Relaxed surfaces of Zn4Te3Se (P-43m)

Miller indices refer to the conventional cell with roughly a = 6.1 Å. A slab's termination, or an adsorbate's site, needn't be the most stable one. Unless it was free, the lattice is the bulk crystal's, which may come from another functional.

A (210) slab (8 Se, 24 Te and 32 Zn atoms), relaxed in r2SCAN+rVV10:
64
Lattice="11.8707 0 0 0 13.2719 0 0 0 24.8775" pbc="T T F"
Te 2.961 1.192 6.734
Se 11.632 7.764 6.991
Zn 1.913 2.974 8.114
Te 9.064 5.247 8.056
Zn 10.914 9.621 8.139
Te 3.068 5.276 8.154
Te 0.143 11.943 8.175
Te 6.227 12.144 8.16
Zn 1.236 7.034 8.638
Zn 4.295 10.738 8.647
Zn 4.349 0.688 8.758
Zn 7.259 3.769 8.859
Zn 10.832 0.466 9.502
Zn 7.879 7.005 9.518
Se 0.018 2.644 9.737
Te 2.757 9.175 9.772
Te 8.849 9.35 9.758
Se 5.66 2.572 9.971
Zn 10.42 4.587 10.299
Zn 4.24 4.652 10.357
Zn 1.275 11.288 10.458
Zn 7.209 11.309 10.452
Te 11.855 6.665 10.994
Te 2.966 13.246 11.011
Te 8.847 0.022 11.103
Te 5.877 6.623 11.103
Zn 1.41 1.986 11.678
Zn 7.252 2.024 11.8
Zn 10.36 8.68 11.812
Zn 4.427 8.756 11.758
Te 8.852 3.997 12.355
Se 5.865 10.634 12.42
Te 2.917 3.966 12.522
Se 11.8 10.601 12.458
Zn 1.317 5.939 13.077
Zn 10.363 12.479 13.12
Zn 4.425 12.555 13.065
Zn 7.345 5.977 13.2
Te 11.812 1.34 13.774
Te 2.911 7.942 13.775
Te 5.919 1.298 13.884
Te 8.901 7.989 13.867
Zn 1.274 9.926 14.425
Zn 7.21 9.947 14.419
Zn 10.175 3.311 14.52
Zn 4.484 3.377 14.579
Se 11.595 5.391 14.907
Se 5.954 5.319 15.14
Te 2.914 11.885 15.119
Te 8.692 12.06 15.105
Zn 1.944 0.958 15.36
Zn 4.896 7.497 15.375
Zn 1.323 4.194 16.019
Zn 10.284 7.276 16.119
Zn 7.171 0.929 16.24
Zn 10.23 10.497 16.231
Te 9.003 2.687 16.724
Te 0.291 9.091 16.718
Te 6.078 9.292 16.702
Zn 4.979 11.614 16.738
Te 3.129 2.716 16.822
Zn 7.848 4.989 16.764
Se 5.697 0.199 17.886
Te 8.897 6.771 18.143

A (100) slab (3 Se, 9 Te and 12 Zn atoms), relaxed in r2SCAN+rVV10 with the first 14 atoms held:
24
Lattice="5.9354 0 0 0 5.9354 0 0 0 32.0661" pbc="T T F"
Te 2.968 0 11.526
Te 0 2.968 11.526
Zn 4.507 1.428 13.065
Zn 1.428 4.507 13.065
Se 0 0 14.493
Te 2.968 2.968 14.493
Zn 1.428 1.428 15.922
Zn 4.507 4.507 15.922
Te 2.968 0 17.461
Te 0 2.968 17.461
Zn 4.507 1.428 19.001
Zn 1.428 4.507 19.001
Se 0 0 20.429
Te 2.968 2.968 20.429
Te 3.14 2.796 8.288
Zn 1.419 4.516 8.353
Se 5.768 0.167 8.587
Zn 1.478 1.48 9.945
Zn 4.455 4.457 9.945
Zn 1.415 1.417 21.899
Zn 4.518 4.52 21.899
Te 0.229 3.188 23.518
Te 2.748 5.706 23.518
Zn 4.375 1.56 23.609

A (100) slab (3 Se, 9 Te and 12 Zn atoms), relaxed in r2SCAN+rVV10:
24
Lattice="5.9354 0 0 0 5.9354 0 0 0 32.0661" pbc="T T F"
Te 2.968 0 6.721
Zn 4.183 0.979 8.657
Zn 1.752 4.957 8.657
Te 2.968 2.968 9.922
Se 0 0 10.076
Zn 1.441 1.498 11.467
Zn 4.494 4.438 11.467
Te 2.968 0 12.998
Te 0 2.968 13.054
Zn 4.496 1.407 14.585
Zn 1.44 4.528 14.585
Se 0 0 16.033
Te 2.968 2.968 16.033
Zn 1.407 1.44 17.481
Zn 4.528 4.496 17.481
Te 2.968 0 19.012
Te 0 2.968 19.068
Zn 4.438 1.441 20.599
Zn 1.498 4.494 20.599
Se 0 0 21.99
Te 2.968 2.968 22.144
Zn 0.979 1.752 23.409
Zn 4.957 4.183 23.409
Te 0 2.968 25.345

A (110) slab (5 Se, 15 Te and 20 Zn atoms), relaxed in r2SCAN+rVV10 with the first 16 atoms held:
40
Lattice="5.9354 0 0 0 8.3939 0 0 0 33.225" pbc="T T F"
Zn 1.428 0 13.347
Te 2.968 2.098 13.425
Te 2.968 6.295 13.425
Zn 1.428 4.197 13.504
Te 0 0 15.524
Zn 4.507 2.177 15.524
Se 0 4.197 15.524
Zn 4.507 6.217 15.524
Zn 1.428 4.197 17.544
Te 2.968 2.098 17.622
Te 2.968 6.295 17.622
Zn 1.428 0 17.701
Se 0 0 19.721
Zn 4.507 2.02 19.721
Te 0 4.197 19.721
Zn 4.507 6.374 19.721
Te 0.178 0 6.793
Se 0.128 4.197 7.021
Zn 4.929 2.158 7.541
Zn 4.929 6.236 7.541
Zn 1.347 0 9.143
Zn 1.433 4.197 9.079
Te 2.96 2.076 9.19
Te 2.96 6.318 9.19
Se 0.02 0 11.278
Zn 4.504 2.012 11.313
Te 0.017 4.197 11.302
Zn 4.504 6.382 11.313
Zn 1.418 0 21.741
Te 3.005 2.085 21.882
Zn 1.465 4.197 21.87
Te 3.005 6.309 21.882
Te 0.005 0 23.947
Se 5.926 4.197 23.881
Zn 4.473 2.185 24.101
Zn 4.473 6.208 24.101
Zn 1.787 4.197 25.469
Zn 1.999 0 25.565
Te 3.109 2.17 26.333
Te 3.109 6.224 26.333
